Relaxed structures: Pt(111) on NaTaO3(120) (orthorhombic perovskite structure)

The metal film is strained to fit the substrate, and the learned potential PET-MAD placed it. DFT then relaxed the substrate's upper half and the film's two nearest planes, with the rest of the film rigid.

The substrate's slab alone (12 Na, 36 O and 12 Ta atoms), relaxed in r2SCAN+rVV10:
60
Lattice="0 5.4348 0 -13.4578 0 0 0 0 29.9207" pbc="T T F"
O -7.505 2.394 5.5
O -0.742 2.778 5.554
Na -9.677 2.643 6.118
Na -2.933 2.764 6.199
O -9.87 4.863 6.743
O -3.122 0.544 6.775
O -5.266 4.085 6.869
Ta -13.196 2.761 7.011
Ta -6.6 2.755 6.979
O -11.685 1.618 7.057
O -12.685 4.512 7.475
O -5.806 1.216 7.7
Ta -10.954 5.404 8.044
Ta -4.253 5.406 8.034
Na -1.227 0.015 8.257
O -7.878 3.179 8.258
O -0.876 2.279 8.396
Na -7.748 0.028 8.475
O -3.192 3.898 8.657
O -9.702 1.158 8.953
O -10.445 3.878 9.247
O -3.39 1.219 9.373
O -5.603 4.974 9.793
O -12.241 0.422 9.888
Na -12.334 2.703 10.043
Ta -9.039 2.717 9.982
Ta -2.276 2.718 9.986
Na -5.39 2.648 10.107
O -1.087 4.294 10.298
O -7.465 1.577 10.545
O -8.153 4.29 10.795
O -1.101 1.557 11.023
Na -10.235 5.358 11.238
Ta -13.341 -0.001 11.332
Ta -6.576 0.001 11.334
Na -3.269 5.426 11.277
O -3.372 3.148 11.428
O -10.007 2.264 11.529
O -12.271 3.909 11.934
O -5.159 1.155 12.064
O -5.928 3.87 12.372
O -12.38 1.153 12.659
Na -7.909 2.779 12.861
O -1.271 5.008 12.945
O -7.709 0.483 13.063
Na -0.952 2.734 13.05
Ta -11.377 2.704 13.28
Ta -4.673 2.679 13.272
O -9.934 4.106 13.526
O -2.937 1.798 13.846
O -3.943 4.336 14.249
Ta -2.437 0.045 14.311
Ta -9.016 0.099 14.319
O -10.222 1.544 14.456
O -12.537 3.213 14.542
O -5.743 2.132 14.582
Na -12.759 5.401 15.149
Na -5.96 5.327 15.161
O -1.468 0.051 15.792
O -8.137 5.057 15.78

The strained film alone (48 Pt atoms), relaxed in r2SCAN+rVV10:
48
Lattice="0 5.4348 0 -13.4578 0 0 0 0 29.9207" pbc="T T F"
Pt -12.148 0.731 17.088
Pt -7.662 0.73 17.084
Pt -3.177 0.732 17.076
Pt -9.905 2.089 17.085
Pt -5.42 2.091 17.084
Pt -0.934 2.09 17.088
Pt -12.148 3.448 17.087
Pt -7.661 3.448 17.087
Pt -3.176 3.449 17.082
Pt -9.905 4.806 17.085
Pt -5.418 4.809 17.088
Pt -0.935 4.808 17.092
Pt -10.984 0.215 19.524
Pt -6.497 0.214 19.526
Pt -2.011 0.214 19.527
Pt -13.227 1.574 19.524
Pt -8.741 1.573 19.522
Pt -4.255 1.573 19.519
Pt -10.984 2.933 19.523
Pt -6.498 2.932 19.523
Pt -2.012 2.932 19.524
Pt -13.227 4.291 19.522
Pt -8.74 4.291 19.524
Pt -4.254 4.29 19.523
Pt -12.062 1.066 21.931
Pt -7.576 1.066 21.931
Pt -3.09 1.066 21.931
Pt -9.819 2.425 21.931
Pt -5.333 2.425 21.931
Pt -0.847 2.425 21.931
Pt -12.062 3.783 21.931
Pt -7.576 3.783 21.931
Pt -3.09 3.783 21.931
Pt -9.819 5.142 21.931
Pt -5.333 5.142 21.931
Pt -0.847 5.142 21.931
Pt -10.566 1.066 24.197
Pt -6.081 1.066 24.197
Pt -1.595 1.066 24.197
Pt -12.809 2.425 24.197
Pt -8.323 2.425 24.197
Pt -3.838 2.425 24.197
Pt -10.566 3.783 24.197
Pt -6.081 3.783 24.197
Pt -1.595 3.783 24.197
Pt -12.809 5.142 24.197
Pt -8.323 5.142 24.197
Pt -3.838 5.142 24.197

The substrate's slab alone (12 Na, 36 O and 12 Ta atoms), relaxed in r2SCAN+rVV10:
60
Lattice="0 5.4348 0 -13.4578 0 0 0 0 29.9207" pbc="T T F"
O -7.505 2.394 5.5
O -0.742 2.778 5.554
Na -9.677 2.643 6.118
Na -2.933 2.764 6.199
O -9.87 4.863 6.743
O -3.122 0.544 6.775
O -5.266 4.085 6.869
Ta -13.196 2.761 7.011
Ta -6.6 2.755 6.979
O -11.685 1.618 7.057
O -12.685 4.512 7.475
O -5.806 1.216 7.7
Ta -10.954 5.404 8.044
Ta -4.253 5.406 8.034
Na -1.227 0.015 8.257
O -7.878 3.179 8.258
O -0.876 2.279 8.396
Na -7.748 0.028 8.475
O -3.192 3.898 8.657
O -9.702 1.158 8.953
O -10.445 3.878 9.247
O -3.39 1.219 9.373
O -5.603 4.974 9.793
O -12.241 0.422 9.888
Na -12.334 2.703 10.043
Ta -9.039 2.717 9.982
Ta -2.276 2.718 9.986
Na -5.39 2.648 10.107
O -1.087 4.294 10.298
O -7.465 1.577 10.545
O -8.15 4.285 10.798
O -1.111 1.549 11.015
Na -10.223 5.365 11.213
Ta -6.574 0.001 11.337
Ta -13.34 5.434 11.332
Na -3.271 5.428 11.279
O -3.373 3.147 11.429
O -10.014 2.254 11.523
O -12.225 3.939 11.944
O -5.169 1.164 12.07
O -5.91 3.881 12.374
O -12.432 1.192 12.65
Na -7.868 2.751 12.836
O -1.271 4.989 12.932
O -7.738 0.469 13.06
Na -0.934 2.726 13.052
Ta -11.362 2.692 13.284
Ta -4.658 2.686 13.275
O -9.817 3.946 13.611
O -2.927 1.787 13.837
Ta -9.017 0.043 14.335
Ta -2.413 0.041 14.311
O -3.922 4.33 14.266
O -10.349 1.376 14.446
O -12.493 3.259 14.545
O -5.737 2.145 14.578
Na -12.685 0.036 15.134
Na -5.94 5.361 15.19
O -1.414 0.065 15.772
O -8.114 5.114 15.812

The strained film alone (48 Pt atoms), relaxed in r2SCAN+rVV10:
48
Lattice="0 5.4348 0 -13.4578 0 0 0 0 29.9207" pbc="T T F"
Pt -12.707 0.201 17.431
Pt -8.221 0.201 17.431
Pt -3.735 0.201 17.431
Pt -10.464 1.56 17.431
Pt -5.978 1.56 17.431
Pt -1.492 1.56 17.431
Pt -12.707 2.918 17.431
Pt -8.221 2.918 17.431
Pt -3.735 2.918 17.431
Pt -10.464 4.277 17.431
Pt -5.978 4.277 17.431
Pt -1.492 4.277 17.431
Pt -11.675 0.18 19.89
Pt -7.189 0.18 19.89
Pt -2.703 0.18 19.89
Pt -9.432 1.539 19.891
Pt -4.946 1.539 19.89
Pt -0.46 1.539 19.89
Pt -11.675 2.898 19.89
Pt -7.189 2.898 19.89
Pt -2.703 2.898 19.89
Pt -9.432 4.257 19.891
Pt -4.946 4.257 19.89
Pt -0.46 4.257 19.89
Pt -10.645 0.154 22.341
Pt -6.159 0.154 22.341
Pt -1.673 0.154 22.341
Pt -12.887 1.513 22.341
Pt -8.402 1.513 22.341
Pt -3.916 1.513 22.341
Pt -10.645 2.871 22.341
Pt -6.159 2.871 22.341
Pt -1.673 2.871 22.341
Pt -12.887 4.23 22.341
Pt -8.402 4.23 22.341
Pt -3.916 4.23 22.341
Pt -9.149 0.154 24.608
Pt -4.663 0.154 24.608
Pt -0.177 0.154 24.608
Pt -11.392 1.513 24.608
Pt -6.906 1.513 24.608
Pt -2.42 1.513 24.608
Pt -9.149 2.871 24.608
Pt -4.663 2.871 24.608
Pt -0.177 2.871 24.608
Pt -11.392 4.23 24.608
Pt -6.906 4.23 24.608
Pt -2.42 4.23 24.608
